Relaxed point defects in Hg2MoSeO6 (Pbcm)

Each is one defect in a periodic cell, named by the atoms that it adds and removes. Nearby atoms may have rearranged, and its site needn't be the most stable one. Unless it was free, the lattice is the bulk crystal's, which may come from another functional.

One interstitial F atom (FHg16Mo8O48Se8, charge +1), loosely relaxed in r2SCAN:
81
Lattice="-6.5494 0 7.1835 6.5494 0 7.1835 0 13.422 0" pbc="T T T"
O 0.294 11.373 0.386
Hg 0.271 0.373 1.898
Hg -0.231 7.014 1.874
O -1.833 13.072 2.012
O -0.335 4.496 3.232
O 0.555 11.44 3.31
Mo -1.531 3.347 3.623
Mo 1.524 10.043 3.574
O -0.601 1.945 3.999
O 3.484 1.994 4.032
O 0.348 8.876 4.02
O 3.086 8.524 4.124
O -3.509 8.609 4.144
O -3.331 2.005 4.232
Hg -3.62 12.93 4.363
O 1.941 0.376 5.259
Se 2.352 2.077 5.287
Hg 2.704 5.783 5.344
Hg 3.875 12.192 5.288
O -1.909 4.009 5.42
O 4.631 4.035 5.435
Hg 0.257 6.53 5.414
Se 4.219 8.693 5.395
Se -2.334 8.826 5.392
O -4.764 10.645 5.368
O 2.087 10.67 5.405
Hg -3.782 5.831 5.458
O 4.716 7.042 5.47
O -1.851 7.163 5.479
Hg 0.014 13.17 5.5
Se -4.305 2.281 5.611
O -4.872 0.629 5.698
F -1.786 12.313 5.755
O 3.332 2.045 6.691
O -0.392 2.084 6.779
O 3.205 8.683 6.787
O -3.32 8.867 6.785
O 0.381 8.886 6.786
O -3.209 2.166 6.909
O 6.107 2.164 6.907
O -6.154 8.798 6.868
Mo -1.391 3.415 7.207
Mo 5.019 3.471 7.227
Mo -5.127 10.144 7.167
Mo 1.557 10.055 7.189
O -0.25 4.653 7.54
O 0.581 11.433 7.544
O 6.115 4.71 7.652
O 3.333 4.767 7.693
O -3.027 4.864 7.722
O 3.302 11.443 7.735
O -3.566 11.553 7.767
Hg 2.692 1.095 8.785
Se -2.285 11.342 8.841
Hg -3.773 0.824 8.93
Hg 0.288 0.195 9.037
O 4.5 2.746 9.009
O -1.755 2.827 9.02
Se -4.177 4.713 8.981
Se 2.284 4.705 9.049
O -4.679 6.367 9.033
Hg -0.29 6.981 8.97
Hg 3.833 7.642 9.024
Hg -2.735 7.725 8.952
O -4.682 9.43 9.001
O 1.937 9.387 8.984
Se 4.422 11.382 8.991
O -1.824 13.026 8.998
O 1.842 6.371 9.067
O -3.13 11.174 10.33
O 0.535 11.336 10.327
O -3.165 4.72 10.366
O 3.377 4.74 10.378
O 3.393 11.212 10.412
O -0.358 4.749 10.472
Mo -1.407 3.433 10.797
Mo 1.433 9.936 10.776
O 0.228 8.769 11.106
O -0.293 2.197 11.249
Hg 0.292 6.469 12.648
Hg -0.503 0.083 12.748

One interstitial F atom (FHg16Mo8O48Se8, charge -3), loosely relaxed in r2SCAN:
81
Lattice="-6.5494 0 7.1835 6.5494 0 7.1835 0 13.422 0" pbc="T T T"
O 0.287 11.262 0.425
Hg 0.227 0.163 1.732
Hg -0.139 7.1 1.864
O -0.612 4.622 3.18
O 0.563 11.429 3.382
Mo -1.683 3.312 3.487
Mo 1.589 10.086 3.675
O -0.58 2.048 3.846
O 0.428 8.862 4.034
O 3.204 8.613 4.082
O -3.283 8.718 4.062
O -3.31 2.042 4.16
O 1.793 0.615 4.904
Se 2.354 2.24 4.863
O 4.566 4.163 5.308
Hg 2.734 5.731 5.256
Hg 0.28 6.446 5.32
Hg -0.271 13.349 5.295
O -1.995 4.035 5.361
O 4.755 7.016 5.363
O -1.82 7.069 5.416
Se 4.25 8.658 5.437
O -4.748 10.603 5.432
Hg -3.781 5.664 5.473
Se -2.309 8.725 5.465
O 2.096 10.598 5.474
Hg -2.723 12.545 5.512
Se -4.107 2.064 5.674
O -4.614 0.431 5.77
Hg 3.786 12.522 5.756
O 3.047 2.378 6.445
O -0.088 2.413 6.623
O 5.831 2.022 6.703
O 3.147 8.46 6.729
O -3.463 8.582 6.707
O -2.797 1.923 6.785
O 0.424 8.796 6.828
O -6.203 8.709 6.883
Mo 4.894 3.401 7.098
Mo -1.339 3.475 7.108
Mo -5.142 10.025 7.241
Mo 1.604 9.978 7.271
O -0.468 4.943 7.425
O 6.075 4.585 7.486
O 3.328 4.88 7.646
O -3.366 11.262 7.592
O 0.639 11.333 7.629
O -3.261 4.673 7.66
Hg 2.447 0.473 7.834
O 3.459 10.959 7.825
O -1.773 12.889 8.824
Hg -3.757 0.493 8.927
F -4.576 2.697 8.936
O 4.44 2.803 8.884
O -1.504 2.926 8.935
Se -4.403 4.709 8.933
Se 2.18 4.757 8.905
Hg -0.208 7.226 8.935
Se -2.202 11.244 8.897
O 1.841 6.453 8.978
O -4.618 6.562 8.978
Hg 3.892 7.543 9.02
Hg -2.731 7.597 8.971
O -4.695 9.464 9.026
O 1.882 9.283 9.065
O 4.654 12.92 9.129
Se 4.299 11.262 9.294
Hg 0.682 0.235 9.786
O -3.306 4.65 10.257
O 3.164 4.689 10.293
O -0.52 5.07 10.348
O -3.191 11.268 10.296
O 0.226 11.028 10.366
O 3.015 11.406 10.427
Mo -1.366 3.604 10.692
Mo 1.435 9.925 10.854
O -2.802 1.957 11.103
O -0.081 2.636 11.279
O 0.464 8.567 11.286
Hg -0.404 0.002 12.181
Hg 0.313 6.374 12.624

One interstitial F atom (FHg16Mo8O48Se8, charge -2, atomic moments summing to 0.8 μB), loosely relaxed in r2SCAN:
81
Lattice="-6.5494 0 7.1835 6.5494 0 7.1835 0 13.422 0" pbc="T T T"
Hg -0.325 7.056 1.744
Hg 0.418 0.229 1.994
O -0.52 4.883 3.124
O 0.235 11.098 3.097
O 3.073 11.156 3.448
Mo -1.472 3.505 3.51
Mo 1.344 9.91 3.635
O -3.002 1.921 4.001
O 3.414 2.041 4.022
O -0.256 2.393 3.986
O 0.291 8.574 3.977
O -3.322 8.684 4.126
O 3.013 8.483 4.175
Hg -0.296 13.291 4.816
Se -4.196 2.085 5.231
O 4.643 4.026 5.339
O -1.992 4.144 5.296
Hg 2.748 5.663 5.34
Hg -3.823 5.787 5.322
O -4.601 0.418 5.406
O 1.909 0.451 5.428
Se 2.376 2.112 5.379
Hg 0.314 6.418 5.42
Se 4.166 8.72 5.409
O 1.577 10.552 5.436
Hg 3.865 12.677 5.411
O -1.821 7.057 5.458
O 4.707 7.083 5.515
Se -2.237 8.732 5.451
O -4.499 10.685 5.46
Hg -2.598 12.254 5.474
O -3.256 2.273 6.649
O 3.446 2.068 6.725
O -0.283 2.458 6.651
O -3.301 8.712 6.795
O 3.151 8.747 6.777
O -6.117 8.842 6.831
O 0.338 8.641 6.945
Mo 5.133 3.397 7.122
Mo -1.509 3.538 7.106
Mo 1.35 10.013 7.243
Mo -4.986 10.074 7.245
F -1.59 0.309 7.34
O 6.163 4.736 7.48
O -0.565 4.923 7.523
O 3.395 4.801 7.645
O -3.27 4.858 7.633
O -6.025 11.394 7.585
O 3.022 11.442 7.573
O 0.226 11.204 7.734
O -3.293 11.383 7.942
Hg -3.625 0.714 8.566
Hg 0.175 0.315 8.662
Se 4.216 11.368 8.817
O 4.667 13.032 8.825
O -1.859 2.839 8.884
O 4.762 2.827 8.932
Se 2.225 4.689 8.875
Se -4.313 4.729 8.964
O -4.772 6.398 9.034
O 1.801 6.368 8.966
Hg 3.756 7.706 8.964
O -4.648 9.331 9.032
O 1.914 9.391 9.032
Hg 2.657 0.775 9.103
Hg -0.308 7.032 9.09
Hg -2.778 7.661 9.077
Se -2.303 11.212 9.349
O -1.828 12.796 9.682
O 3.255 11.362 10.227
O 3.195 4.609 10.281
O -3.201 4.75 10.269
O -0.395 4.666 10.382
O 0.54 11.398 10.514
Mo -1.475 3.358 10.699
Mo 1.567 10.073 10.83
O -0.384 2.095 11.076
O 0.429 8.837 11.228
Hg 0.277 6.509 12.569
Hg -0.156 13.16 12.584
O -0.282 2.181 13.912

One interstitial F atom (FHg16Mo8O48Se8, atomic moments summing to 0.8 μB), loosely relaxed in r2SCAN:
81
Lattice="-6.5494 0 7.1835 6.5494 0 7.1835 0 13.422 0" pbc="T T T"
Hg 0.355 0.105 1.797
F 1.364 2.34 1.81
Hg -0.24 7.009 1.794
O -0.446 4.6 3.224
O 0.422 11.383 3.218
Mo -1.566 3.361 3.602
Mo 1.474 10.069 3.594
O -0.552 2.038 3.98
O -3.348 8.71 4.041
O 3.145 8.692 4.048
O 0.356 8.829 3.974
O 3.487 1.887 4.055
O -3.339 2.065 4.095
O 1.808 0.372 5.292
Se 2.276 2.046 5.258
Hg 2.731 5.733 5.348
O -1.985 4 5.405
O 4.575 4.004 5.384
Hg -3.824 5.726 5.443
Hg 0.267 6.458 5.374
O -1.853 7.075 5.409
O 4.699 7.083 5.358
Se -2.313 8.742 5.402
Se 4.243 8.751 5.366
O -4.614 10.692 5.38
O 1.932 10.696 5.379
Hg -2.775 12.474 5.362
Hg 3.782 12.482 5.388
Hg -0.309 13.203 5.387
O -4.744 0.367 5.491
Se -4.273 2.039 5.524
O -3.071 1.888 6.737
O 3.202 2.08 6.69
O -3.419 8.675 6.713
O 3.199 8.712 6.72
O 5.983 2.025 6.806
O -0.32 2.182 6.761
O 0.414 8.787 6.79
Mo -1.461 3.386 7.19
Mo 4.985 3.36 7.183
Mo -5.07 10.068 7.174
Mo 1.487 10.068 7.177
O 6.113 4.589 7.568
O -0.451 4.725 7.556
O 0.389 11.337 7.552
O -6.1 11.401 7.55
O -3.309 11.388 7.641
O 3.169 11.453 7.629
O -3.267 4.639 7.666
O 3.335 4.79 7.655
Hg 0.38 0.17 8.979
Hg -3.55 0.832 8.988
Hg 2.778 1.058 8.982
O -1.802 2.742 8.987
O 4.486 2.745 8.986
Se -4.356 4.702 8.989
Se 2.259 4.737 8.983
O -4.675 6.437 8.982
O 1.828 6.419 8.977
Hg -0.262 7.057 8.976
Hg -2.745 7.624 8.976
Hg 3.823 7.644 8.973
O -4.663 9.461 8.973
O 1.921 9.458 8.971
Se -2.257 11.292 8.977
Se 4.235 11.398 8.968
O -1.751 12.961 8.971
O 4.713 13.056 8.966
O -3.262 4.646 10.31
O 3.325 4.788 10.317
O -3.335 11.413 10.292
O 3.156 11.463 10.297
O -0.444 4.73 10.415
O 0.378 11.326 10.396
Mo -1.453 3.39 10.779
Mo 1.487 10.066 10.771
O -0.307 2.19 11.208
O 0.419 8.779 11.156
Hg 0.269 6.463 12.584
Hg -0.311 13.198 12.567
O 0.343 8.844 13.978

One interstitial F atom (FHg16Mo8O48Se8, charge +1), loosely relaxed in HSE06:
81
Lattice="-6.5494 0 7.1835 6.5494 0 7.1835 0 13.422 0" pbc="T T T"
O 0.345 11.357 0.382
Hg 0.274 0.362 1.9
Hg -0.234 7.012 1.872
O -1.82 13.074 2.013
O -0.373 4.462 3.239
O 0.606 11.427 3.322
Mo -1.564 3.337 3.622
Mo 1.564 10.046 3.573
O -0.649 1.951 3.996
O 3.465 1.996 4.042
O 0.397 8.899 4.013
O 3.122 8.54 4.127
O -3.472 8.63 4.14
O -3.36 1.991 4.233
Hg -3.616 12.906 4.416
O 1.946 0.395 5.273
Se 2.35 2.077 5.293
Hg 2.712 5.777 5.343
Hg 3.878 12.179 5.291
O -1.943 3.981 5.416
O 4.594 4.022 5.433
Hg 0.259 6.541 5.42
Se 4.232 8.686 5.401
Se -2.321 8.825 5.389
O -4.739 10.637 5.366
O 2.126 10.663 5.408
Hg -3.768 5.838 5.454
O 4.719 7.045 5.468
O -1.843 7.175 5.472
Hg 0.034 13.174 5.498
Se -4.319 2.269 5.6
O -4.898 0.637 5.685
F -1.748 12.289 5.717
O 3.307 2.055 6.695
O -0.442 2.088 6.792
O 3.228 8.681 6.781
O -3.296 8.871 6.774
O 0.426 8.917 6.8
O -3.238 2.152 6.892
O 6.06 2.182 6.91
O -6.113 8.82 6.876
Mo -1.434 3.401 7.204
Mo 4.986 3.471 7.222
Mo -5.09 10.144 7.165
Mo 1.595 10.066 7.193
O -0.305 4.621 7.532
O 0.629 11.427 7.532
O 6.073 4.693 7.638
O -3.07 4.841 7.722
O 3.308 4.765 7.7
O 3.335 11.439 7.748
O -3.526 11.546 7.761
Hg 2.695 1.105 8.783
Se -2.271 11.352 8.847
Hg -3.753 0.829 8.929
Hg -2.748 7.727 8.945
O -1.799 2.831 9.02
O 4.471 2.76 9.007
Se -4.202 4.717 8.98
O -4.688 6.362 9.025
Hg -0.287 6.976 8.977
Hg 3.822 7.646 9.016
O -4.645 9.449 9.002
O 1.969 9.407 8.986
Se 4.426 11.401 9.012
O -1.812 13.019 8.998
Hg 0.294 0.195 9.058
Se 2.275 4.711 9.051
O 1.838 6.365 9.072
O -3.109 11.185 10.323
O 0.557 11.317 10.332
O -3.208 4.709 10.362
O 3.35 4.733 10.376
O 3.396 11.237 10.406
O -0.416 4.734 10.469
Mo -1.448 3.43 10.791
Mo 1.462 9.946 10.772
O 0.275 8.79 11.101
O -0.338 2.22 11.237
Hg 0.288 6.47 12.649
Hg -0.517 0.078 12.754

One interstitial F atom (FHg16Mo8O48Se8, atomic moments summing to 0.8 μB), loosely relaxed in HSE06:
81
Lattice="-6.5494 0 7.1835 6.5494 0 7.1835 0 13.422 0" pbc="T T T"
Hg 0.35 0.111 1.795
F 1.354 2.295 1.809
Hg -0.245 7.017 1.793
O -0.493 4.574 3.233
O 0.472 11.373 3.22
Mo -1.605 3.356 3.604
Mo 1.512 10.076 3.592
O -0.603 2.05 3.978
O -3.317 8.71 4.039
O 3.175 8.694 4.047
O 0.4 8.859 3.966
O 3.459 1.893 4.059
O -3.362 2.06 4.105
O 1.795 0.372 5.288
Se 2.264 2.029 5.26
Hg 2.731 5.727 5.347
O -2.019 3.987 5.406
O 4.536 3.989 5.385
Hg -3.818 5.72 5.444
Hg 0.27 6.459 5.374
O -1.845 7.077 5.405
O 4.706 7.083 5.354
Se -2.305 8.728 5.399
Se 4.249 8.735 5.365
O -4.574 10.68 5.377
O 1.969 10.682 5.38
Hg -2.771 12.47 5.361
Hg 3.769 12.474 5.394
Hg -0.321 13.202 5.379
O -4.749 0.368 5.496
Se -4.279 2.024 5.527
O -3.095 1.891 6.737
O 3.175 2.072 6.686
O -3.393 8.677 6.705
O 3.222 8.707 6.714
O 5.934 2.036 6.815
O -0.361 2.205 6.773
O 0.455 8.805 6.799
O -6.163 8.876 6.8
Mo -1.491 3.394 7.189
Mo 4.946 3.355 7.183
Mo -5.034 10.077 7.173
Mo 1.521 10.066 7.177
O -0.487 4.714 7.541
O 0.434 11.317 7.544
O -6.053 11.392 7.537
O 6.069 4.56 7.557
O -3.284 11.399 7.644
O 3.195 11.449 7.637
O -3.287 4.644 7.669
O 3.307 4.783 7.661
Hg 0.385 0.171 8.977
Hg -3.533 0.848 8.989
Hg 2.78 1.066 8.985
O -1.831 2.768 8.987
O 4.45 2.751 8.988
Se -4.358 4.707 8.988
Se 2.248 4.749 8.984
O -4.689 6.421 8.984
O 1.827 6.417 8.982
Hg -0.262 7.059 8.975
Hg -2.758 7.618 8.973
Hg 3.823 7.648 8.971
O -4.627 9.482 8.971
O 1.958 9.47 8.971
Se -2.251 11.314 8.976
Se 4.243 11.41 8.971
O -1.742 12.967 8.972
O 4.717 13.053 8.97
O -3.288 4.646 10.306
O 3.295 4.778 10.316
O -3.308 11.421 10.291
O 3.187 11.456 10.299
O -0.488 4.719 10.426
O 0.424 11.304 10.401
Mo -1.489 3.396 10.781
Mo 1.524 10.065 10.771
O 0.465 8.796 11.149
O -0.353 2.213 11.2
Hg 0.271 6.462 12.584
Hg -0.311 13.201 12.575

One interstitial F atom (FHg16Mo8O48Se8, charge -1), loosely relaxed in HSE06:
81
Lattice="-6.5494 0 7.1835 6.5494 0 7.1835 0 13.422 0" pbc="T T T"
Hg 0.261 0.18 1.799
Hg -0.09 7.147 1.787
O -0.57 4.66 3.241
O 0.422 11.303 3.266
Mo -1.599 3.37 3.603
Mo 1.521 10.058 3.596
O -0.506 2.135 3.978
O -3.326 8.696 4.017
O 0.462 8.79 3.98
O 3.468 1.843 4.082
O -3.281 1.988 4.074
O 3.21 8.682 4.068
O 1.798 0.365 5.349
Se 2.305 2.009 5.298
Hg 2.715 5.706 5.3
O -4.748 0.364 5.435
O -2.062 3.966 5.401
O 4.484 3.975 5.385
Hg 0.257 6.425 5.381
O -1.856 7.052 5.37
O 4.692 7.055 5.395
Se -2.29 8.715 5.361
Se 4.251 8.716 5.403
O -4.55 10.686 5.372
O 1.989 10.683 5.388
Hg -2.764 12.441 5.369
Hg 3.781 12.447 5.391
Hg -0.326 13.235 5.36
Se -4.233 2.006 5.485
Hg -3.835 5.707 5.485
O -3.079 1.837 6.708
O 3.248 2.005 6.714
O -3.34 8.681 6.689
O 3.207 8.687 6.74
O 6.023 2.123 6.801
O -0.375 2.215 6.781
O -6.089 8.803 6.786
O 0.445 8.815 6.778
Mo -1.536 3.376 7.205
Mo 4.946 3.372 7.178
Mo -5.019 10.06 7.174
Mo 1.506 10.077 7.178
O 5.99 4.649 7.541
O -0.565 4.728 7.532
O -6.106 11.319 7.491
O 0.416 11.331 7.528
O -3.28 11.369 7.648
O 3.18 11.433 7.639
O -3.358 4.615 7.668
O 3.241 4.725 7.659
Hg 0.32 0.218 8.983
Hg -3.765 0.658 8.987
Hg 2.731 1.067 8.986
O 4.498 2.747 8.985
F -4.762 2.759 8.983
O -1.835 2.759 8.985
Se -4.453 4.708 8.978
Se 2.198 4.745 8.985
O 1.89 6.444 8.989
O -4.573 6.566 8.966
Hg -0.164 7.172 8.982
Hg -2.665 7.532 8.973
Hg 3.922 7.555 8.974
O -4.643 9.509 8.974
O 1.9 9.489 8.973
Se -2.235 11.301 8.982
Se 4.229 11.415 8.972
O -1.772 12.96 8.983
O 4.65 13.067 8.968
O -3.36 4.622 10.291
O 3.228 4.711 10.321
O -3.296 11.378 10.305
O 3.171 11.444 10.298
O -0.57 4.734 10.434
O 0.407 11.32 10.421
Mo -1.538 3.38 10.76
Mo 1.51 10.078 10.776
O -0.374 2.226 11.193
O 0.458 8.809 11.175
Hg 0.255 6.429 12.575
Hg -0.321 13.238 12.602

One interstitial F atom (FHg16Mo8O48Se8, charge -3), loosely relaxed in HSE06:
81
Lattice="-6.5494 0 7.1835 6.5494 0 7.1835 0 13.422 0" pbc="T T T"
O 0.335 11.229 0.406
Hg 0.245 0.134 1.727
Hg -0.131 7.105 1.85
O -0.664 4.609 3.192
O 0.611 11.41 3.396
Mo -1.719 3.312 3.483
Mo 1.627 10.085 3.678
O -0.621 2.07 3.839
O 0.476 8.881 4.031
O 3.231 8.61 4.087
O -3.259 8.702 4.061
O -3.336 2.049 4.158
O 1.77 0.636 4.931
Se 2.334 2.245 4.886
O 4.525 4.161 5.312
Hg 2.74 5.725 5.263
Hg 0.285 6.442 5.335
Hg -0.282 13.361 5.289
O -2.04 4.023 5.363
O 4.766 7.022 5.365
O -1.811 7.063 5.404
Se 4.26 8.648 5.436
O -4.706 10.584 5.431
Hg -3.787 5.639 5.475
Se -2.29 8.704 5.451
O 2.138 10.587 5.475
Hg -2.728 12.552 5.502
O -4.606 0.432 5.748
Se -4.117 2.058 5.662
Hg 3.785 12.535 5.775
O 3.013 2.385 6.457
O -0.144 2.438 6.638
O 5.782 2.043 6.713
O 3.174 8.456 6.725
O -3.419 8.581 6.699
O -2.833 1.933 6.781
O 0.463 8.816 6.834
O -6.141 8.709 6.884
Mo 4.859 3.406 7.101
Mo -1.382 3.485 7.112
Mo -5.098 10.013 7.239
Mo 1.639 9.972 7.271
O -0.519 4.936 7.413
O 6.036 4.565 7.478
O -3.338 11.256 7.592
O 0.689 11.318 7.613
O -3.29 4.681 7.667
O 3.297 4.876 7.654
O 3.496 10.946 7.831
Hg 2.497 0.483 7.877
O -1.797 12.899 8.823
Hg -3.761 0.518 8.917
O 4.412 2.813 8.885
O -1.547 2.948 8.938
Se -4.415 4.711 8.937
Se 2.164 4.766 8.906
Hg -0.221 7.232 8.94
Se -2.196 11.261 8.892
F -4.57 2.715 8.959
O 1.829 6.448 8.983
O -4.619 6.543 8.974
Hg 3.877 7.536 9.019
Hg -2.726 7.595 8.968
O -4.659 9.474 9.026
O 1.911 9.289 9.064
O 4.692 12.882 9.13
Se 4.322 11.243 9.29
Hg 0.678 0.266 9.751
O -3.339 4.664 10.259
O 3.135 4.686 10.282
O -3.169 11.259 10.282
O -0.585 5.063 10.356
O 0.281 11.016 10.379
O 3.058 11.388 10.426
Mo -1.411 3.608 10.692
Mo 1.473 9.922 10.855
O -2.838 1.971 11.124
O -0.134 2.661 11.265
O 0.51 8.584 11.285
Hg -0.424 13.418 12.146
Hg 0.32 6.376 12.607

One interstitial F atom (FHg16Mo8O48Se8, charge -2, atomic moments summing to 0.8 μB), loosely relaxed in HSE06:
81
Lattice="-6.5494 0 7.1835 6.5494 0 7.1835 0 13.422 0" pbc="T T T"
Hg -0.33 7.051 1.759
Hg 0.42 0.244 2.06
O -0.576 4.88 3.124
O 0.271 11.061 3.104
O 3.096 11.156 3.441
Mo -1.508 3.513 3.509
Mo 1.378 9.908 3.639
O -3.033 1.938 3.998
O 3.396 2.046 4.027
O -0.3 2.432 3.984
O 0.345 8.583 3.979
O -3.303 8.677 4.124
O 3.056 8.492 4.172
Hg -0.285 13.29 4.8
Se -4.207 2.091 5.23
O 4.613 4.012 5.341
O -2.023 4.14 5.297
Hg 2.758 5.652 5.346
Hg -3.817 5.769 5.33
O -4.616 0.441 5.392
O 1.933 0.454 5.427
Se 2.379 2.103 5.38
Hg 0.314 6.422 5.419
O -1.819 7.06 5.45
Se -2.236 8.72 5.445
Se 4.185 8.712 5.41
O 1.62 10.532 5.433
Hg 3.863 12.663 5.404
O 4.717 7.087 5.509
O -4.479 10.664 5.46
Hg -2.598 12.251 5.48
O -3.273 2.277 6.635
O 3.435 2.069 6.719
O -0.317 2.483 6.663
O -3.284 8.699 6.783
O 3.177 8.736 6.767
O -6.081 8.867 6.844
O 0.38 8.653 6.946
Mo 5.101 3.401 7.128
Mo -1.54 3.538 7.107
Mo 1.38 10.007 7.234
Mo -4.954 10.071 7.25
F -1.579 0.319 7.36
O 6.118 4.726 7.477
O -0.613 4.91 7.512
O -3.301 4.849 7.645
O -5.973 11.379 7.587
O 3.042 11.431 7.569
O 3.363 4.797 7.65
O 0.267 11.183 7.709
O -3.267 11.368 7.952
Hg -3.619 0.713 8.555
Hg 0.172 0.31 8.669
Se 4.217 11.371 8.813
O 4.659 13.018 8.819
O 4.729 2.841 8.934
O -1.886 2.856 8.886
Se 2.209 4.701 8.878
Se -4.329 4.731 8.972
O -4.782 6.388 9.042
O 1.792 6.367 8.962
Hg 3.747 7.716 8.955
O -4.614 9.338 9.035
O 1.94 9.406 9.027
Hg 2.675 0.78 9.09
Hg -0.316 7.022 9.074
Hg -2.791 7.665 9.068
Se -2.293 11.212 9.35
O -1.819 12.782 9.675
O 3.278 11.346 10.222
O 3.164 4.616 10.275
O -3.233 4.745 10.272
O -0.44 4.655 10.388
O 0.581 11.381 10.517
Mo -1.507 3.361 10.696
Mo 1.596 10.074 10.826
O -0.423 2.121 11.071
O 0.466 8.861 11.219
Hg 0.283 6.517 12.575
Hg -0.163 13.181 12.597
O -0.324 2.201 13.93

One interstitial Cu atom (CuHg16Mo8O48Se8, charge +1), loosely relaxed in r2SCAN:
81
Lattice="-6.5494 0 7.1835 6.5494 0 7.1835 0 13.422 0" pbc="T T T"
Hg 0.258 0.269 1.756
Hg -0.298 6.979 1.845
O -0.392 4.598 3.199
O 0.322 11.387 3.233
Mo -1.458 3.301 3.541
Mo 1.423 10.131 3.619
O -0.37 2.033 3.931
O -3.158 1.889 4.009
O 3.385 1.96 4.034
O 0.366 8.832 4.008
O -3.354 8.599 4.146
O 3.161 8.741 4.061
Hg -3.865 5.647 5.131
Se -4.249 1.995 5.311
O -1.974 3.887 5.327
O 4.632 3.983 5.34
Hg 0.383 6.55 5.349
O -4.706 0.334 5.384
O 1.846 0.352 5.375
Se 2.303 2.024 5.358
Hg 2.8 5.705 5.363
O 4.734 7.122 5.35
Se 4.268 8.784 5.39
O -4.618 10.665 5.39
O 1.9 10.725 5.401
Hg -2.722 12.462 5.423
Hg 3.808 12.486 5.376
Hg -0.26 13.13 5.371
Se -2.304 8.741 5.477
O -1.818 7.043 5.615
O -3.196 1.989 6.692
O 3.371 1.995 6.697
O 3.206 8.725 6.712
O -0.337 2.03 6.785
O -6.156 8.776 6.794
O -3.351 8.753 6.818
O 0.43 8.791 6.825
Mo -1.523 3.206 7.109
Mo 5.091 3.355 7.139
Mo -5.091 10.062 7.208
Mo 1.49 10.087 7.205
O -0.548 4.625 7.453
O 6.152 4.648 7.526
Cu -1.728 6.199 7.528
O -6.189 11.34 7.526
O 3.38 4.745 7.613
O -3.235 4.803 7.62
O 0.388 11.334 7.606
O -3.416 11.481 7.659
O 3.18 11.453 7.653
Hg 2.738 0.924 8.902
O -1.957 2.705 8.924
O 4.654 2.712 8.927
Se 2.283 4.71 8.917
Hg 0.271 0.237 8.991
Hg -3.835 0.943 9.016
Se -4.304 4.697 8.973
O 1.89 6.391 8.984
Hg 3.822 7.717 8.965
O 1.985 9.441 8.982
O -4.694 9.494 9.01
Se -2.346 11.408 8.99
Se 4.268 11.377 8.972
O -1.854 13.066 9.003
O 4.703 13.051 8.996
O -4.751 6.363 9.073
Hg -0.182 7.222 9.218
Hg -2.789 7.717 9.253
O -0.422 4.63 10.31
O -3.207 4.7 10.282
O 3.357 4.654 10.264
O 3.218 11.377 10.334
O -3.426 11.479 10.32
O 0.416 11.313 10.411
Mo -1.478 3.351 10.725
Mo 1.531 10.078 10.793
O -0.381 2.088 11.098
O 0.46 8.728 11.064
Hg -0.273 13.145 12.573
Hg 0.294 6.51 12.672
O -0.366 2.099 13.924

One interstitial Cu atom (CuHg16Mo8O48Se8, charge +3), loosely relaxed in r2SCAN:
81
Lattice="-6.5494 0 7.1835 6.5494 0 7.1835 0 13.422 0" pbc="T T T"
O -0.295 4.573 0.487
Hg 0.489 13.393 1.631
Hg -0.232 7.005 1.765
O 0.444 11.375 3.129
O -0.416 4.596 3.334
Mo 1.525 10.08 3.528
Mo -1.506 3.328 3.65
O 0.449 8.795 3.835
O -0.445 2.012 4.047
O -3.483 8.547 4.001
O 3.253 8.805 3.991
O -3.184 1.822 4.097
O 3.222 2.156 4.132
Hg -2.83 12.431 4.819
Se -4.328 2.003 5.327
Se -2.322 8.701 5.253
O -4.547 10.632 5.287
O 1.918 10.705 5.324
O 1.7 0.463 5.44
Hg -3.863 5.766 5.393
Hg 0.243 6.426 5.398
O -1.874 7.038 5.354
O 4.685 7.116 5.39
Se 4.245 8.791 5.393
Se 2.187 2.121 5.536
O -2.034 3.861 5.465
O 4.71 4.015 5.465
Hg 2.743 5.84 5.483
Hg 3.652 12.474 5.462
Hg -0.504 0.056 5.605
O 3.379 1.995 6.734
O 3.104 8.711 6.675
O -3.295 8.776 6.681
O 0.287 8.858 6.683
O -3.308 1.79 6.76
O -6.154 8.858 6.802
O -0.545 1.999 6.917
O 6.168 2.02 6.901
Mo -4.971 10.043 7.084
Mo 1.404 10.071 7.104
Cu -3.182 13.412 7.178
Mo -1.547 3.387 7.285
Mo 5.136 3.359 7.254
O 0.372 11.418 7.444
O -5.936 11.446 7.466
O -0.388 4.591 7.577
O 3.154 11.443 7.629
O -3.15 11.6 7.59
O -3.25 4.616 7.661
O 3.444 4.72 7.711
Se 4.362 11.303 8.807
Hg 2.898 0.959 8.89
Hg 3.822 7.567 8.878
O 1.814 9.421 8.897
O -4.472 9.548 8.898
O 4.85 12.958 8.914
O 4.637 2.714 9.036
Se 2.312 4.63 8.996
O 1.875 6.305 9.017
O -4.666 6.381 8.97
Hg -0.23 6.964 8.96
Hg -2.679 7.668 8.962
O -1.66 13.052 9.031
Hg 0.483 0.178 9.069
O -1.979 2.788 9.075
Se -4.23 4.716 9.087
Se -2.184 11.408 9.061
Hg -3.742 1 9.517
O 3.349 11.249 10.227
O -3.074 4.865 10.34
O -3.355 11.586 10.265
O 3.315 4.606 10.393
O -0.295 4.658 10.438
O 0.458 11.334 10.37
Mo 1.441 9.96 10.703
Mo -1.443 3.464 10.846
O 0.287 8.778 11.122
O -0.447 2.105 11.194
O 1.668 0.376 12.52
Hg -0.483 13.26 12.505
Hg 0.238 6.458 12.608
